Relaxed structures: Pa-3 RuS2(100) on Pm-3m PbTiO3(100)

1 cell of RuS2(100) on 2 of PbTiO3(100), with [001] along [011]; the film is strained by −1.1% and −1.1% in the plane and +0.5% along its normal. The learned potential PET-MAD placed the film on the substrate, for up to three pairs of terminations. DFT then relaxed up to 6 Å on each side of the interface, with the rest of the substrate held and the rest of the film rigid, and the same atoms of each slab alone.

The interface (30 O, 10 Pb, 16 Ru, 32 S and 10 Ti atoms), relaxed in r2SCAN+rVV10:
98
Lattice="3.9296 3.9296 0 -3.9296 3.9296 0 0 0 56" pbc="T T F"
O 1.829 1.958 7.479
Pb -3.491 3.977 7.494
Pb 0.438 3.977 7.494
O 1.829 5.888 7.479
O -0.039 1.934 9.4
Ti -1.837 1.986 9.353
O -2.087 3.921 9.362
O 1.842 3.921 9.362
Ti -1.837 5.916 9.353
O -0.039 5.864 9.4
O 1.879 1.951 11.376
Pb -3.72 3.962 11.408
Pb 0.21 3.962 11.408
O 1.879 5.88 11.376
Ti -1.965 1.965 13.336
O 0 1.965 13.336
Ti 1.965 1.965 13.336
O -1.965 3.93 13.336
O 1.965 3.93 13.336
O 0 5.894 13.336
Pb 0 0 15.301
O -1.965 1.965 15.301
O 1.965 1.965 15.301
Pb 0 3.93 15.301
Ti -1.965 1.965 17.266
O 0 1.965 17.266
Ti 1.965 1.965 17.266
O -1.965 3.93 17.266
O 1.965 3.93 17.266
O 0 5.894 17.266
Pb 0 0 19.231
O -1.965 1.965 19.231
O 1.965 1.965 19.231
Pb 0 3.93 19.231
O 0.03 2.01 21.113
O 2.009 3.959 21.113
Ti 1.883 1.919 21.164
O -1.92 3.974 21.248
Ti 1.919 5.812 21.164
O 0.044 5.939 21.248
O -1.771 1.907 23.175
O 1.908 2.159 23.175
Pb -0.155 3.861 23.25
Pb -0.07 7.705 23.25
Ti 1.843 1.927 25.038
O -2.089 4.012 24.959
O 0.082 5.77 24.959
Ti 1.927 5.772 25.038
O 0.073 2.281 25.352
O 2.282 4.003 25.352
S -2.268 2.556 27.477
S -1.374 5.591 27.477
Ru -0.339 3.599 28.105
Ru -0.332 7.521 28.105
S 0.77 1.648 28.661
S 1.648 4.701 28.662
S -1.145 3.66 30.188
S -0.269 6.715 30.188
Ru -2.231 5.628 30.843
Ru 1.698 5.628 30.844
S -0.265 0.621 31.489
S 0.621 3.665 31.488
S -2.219 2.586 33.025
S -1.344 5.638 33.02
Ru -0.258 3.675 33.659
Ru 3.673 3.674 33.659
S 0.831 1.71 34.295
S 1.705 4.761 34.299
S -1.134 3.674 35.845
S -0.258 6.725 35.844
Ru -2.221 5.637 36.482
Ru 1.711 5.639 36.484
S -0.255 0.62 37.12
S 0.622 3.673 37.119
S -2.219 2.586 38.671
S -1.344 5.638 38.666
Ru -0.258 3.675 39.306
Ru 3.673 3.674 39.306
S 0.831 1.71 39.942
S 1.705 4.761 39.946
S -1.134 3.674 41.491
S -0.258 6.725 41.491
Ru -2.221 5.637 42.128
Ru 1.711 5.639 42.13
S -0.255 0.62 42.766
S 0.622 3.673 42.766
S -2.224 2.599 44.302
S -1.332 5.634 44.301
Ru -0.249 3.662 44.949
Ru 3.664 3.679 44.95
S 0.826 1.688 45.615
S 1.689 4.753 45.614
S -1.191 3.611 47.16
S -0.313 6.663 47.161
Ru 1.619 1.645 47.705
Ru 1.65 5.541 47.705
S -0.298 0.559 48.428
S 0.564 3.628 48.426

The strained slab of Pa-3 RuS2(100) alone (16 Ru and 32 S atoms), relaxed in r2SCAN+rVV10:
48
Lattice="3.9296 3.9296 0 -3.9296 3.9296 0 0 0 34.56" pbc="T T F"
S -2.21 2.588 6.796
S -1.344 5.651 6.797
Ru -0.311 3.661 7.513
Ru -0.271 7.55 7.513
S 0.822 1.697 8.033
S 1.695 4.754 8.033
S -1.115 3.698 9.575
S -0.234 6.746 9.575
Ru 1.738 1.739 10.225
Ru 1.737 5.67 10.226
S -0.229 0.659 10.874
S 0.657 3.703 10.874
S -2.185 2.622 12.411
S -1.31 5.674 12.406
Ru -0.224 3.711 13.046
Ru 3.707 3.709 13.046
S 0.865 1.746 13.682
S 1.739 4.797 13.686
S -1.1 3.71 15.231
S -0.224 6.761 15.23
Ru 1.742 1.744 15.868
Ru 1.744 5.675 15.87
S -0.221 0.656 16.506
S 0.656 3.709 16.506
S -2.185 2.622 18.057
S -1.31 5.674 18.053
Ru -0.224 3.711 18.692
Ru 3.707 3.709 18.692
S 0.865 1.746 19.328
S 1.739 4.797 19.332
S -1.1 3.71 20.878
S -0.224 6.761 20.877
Ru 1.742 1.744 21.515
Ru 1.744 5.675 21.517
S -0.221 0.656 22.153
S 0.656 3.709 22.152
S -2.19 2.635 23.688
S -1.298 5.67 23.687
Ru -0.215 3.698 24.335
Ru 3.698 3.715 24.337
S 0.86 1.724 25.001
S 1.723 4.789 25.001
S -1.157 3.647 26.547
S -0.279 6.699 26.547
Ru 1.653 1.68 27.091
Ru 1.684 5.577 27.091
S -0.264 0.595 27.815
S 0.598 3.664 27.812

The interface (30 O, 10 Pb, 16 Ru, 32 S and 10 Ti atoms), relaxed in r2SCAN+rVV10:
98
Lattice="3.9296 3.9296 0 -3.9296 3.9296 0 0 0 56" pbc="T T F"
O 0.057 2.022 7.268
O -1.902 3.98 7.272
O 2.028 3.98 7.272
O 0.057 5.951 7.268
Ti 1.885 1.895 7.412
Ti 1.885 5.824 7.412
Pb -0.122 3.829 9.104
Pb 3.807 3.829 9.104
O -1.912 2.011 9.237
O -1.912 5.941 9.237
O 0.043 2.012 11.235
O -1.908 3.965 11.237
O 2.021 3.965 11.237
O 0.042 5.941 11.235
Ti 1.895 1.903 11.257
Ti 1.895 5.833 11.257
Pb 0 0 13.177
O -1.965 1.965 13.177
O 1.965 1.965 13.177
Pb 0 3.93 13.177
Ti -1.965 1.965 15.142
O 0 1.965 15.142
Ti 1.965 1.965 15.142
O -1.965 3.93 15.142
O 1.965 3.93 15.142
O 0 5.894 15.142
Pb 0 0 17.107
O -1.965 1.965 17.107
O 1.965 1.965 17.107
Pb 0 3.93 17.107
Ti -1.965 1.965 19.072
O 0 1.965 19.072
Ti 1.965 1.965 19.072
O -1.965 3.93 19.072
O 1.965 3.93 19.072
O 0 5.894 19.072
Pb -0.077 0.094 20.978
O -1.93 1.947 21.049
Pb -0.084 4.039 21.002
O -1.939 5.822 21.042
O 2.333 3.893 22.93
Ti -2.055 2.064 23.048
O 0.021 5.488 22.979
Ti 1.871 2.069 23.055
O 0.003 2.224 23.134
O -2.269 3.901 23.109
Pb 3.655 4.11 24.882
O 1.854 5.624 24.923
O -1.716 5.997 24.903
Pb -0.127 4.309 24.999
S 0.92 1.264 27.757
S 0.045 6.059 27.762
Ru -1.978 3.196 28.442
Ru 1.99 3.158 28.449
S -0.848 1.235 28.975
S 0.025 4.285 28.979
S 2.027 2.357 30.519
S -2.785 3.24 30.514
Ru 0.065 1.279 31.167
Ru 0.066 5.207 31.167
S -1.015 3.244 31.814
S 2.031 4.129 31.815
S 0.949 1.285 33.346
S 0.074 6.092 33.351
Ru 2.036 3.25 33.985
Ru -1.895 3.251 33.986
S -0.806 1.286 34.621
S 0.068 4.338 34.625
S 2.034 2.372 36.17
S -2.771 3.25 36.171
Ru 0.071 1.284 36.808
Ru 0.073 5.216 36.81
S -1.015 3.25 37.446
S 2.038 4.126 37.446
S 0.949 1.285 38.993
S 0.074 6.092 38.997
Ru 2.036 3.25 39.632
Ru -1.895 3.251 39.632
S -0.806 1.286 40.268
S 0.068 4.338 40.272
S 2.034 2.372 41.817
S -2.771 3.25 41.817
Ru 0.071 1.284 42.454
Ru 0.073 5.216 42.456
S -1.015 3.25 43.092
S 2.038 4.126 43.092
S 0.961 1.281 44.627
S 0.068 6.105 44.628
Ru -1.886 3.239 45.275
Ru 2.027 3.256 45.276
S -0.811 1.265 45.941
S 0.051 4.33 45.941
S 1.98 2.31 47.487
S -2.829 3.188 47.487
Ru -0.018 1.221 48.031
Ru 0.013 5.117 48.031
S -1.073 3.204 48.752
S 1.995 4.065 48.755
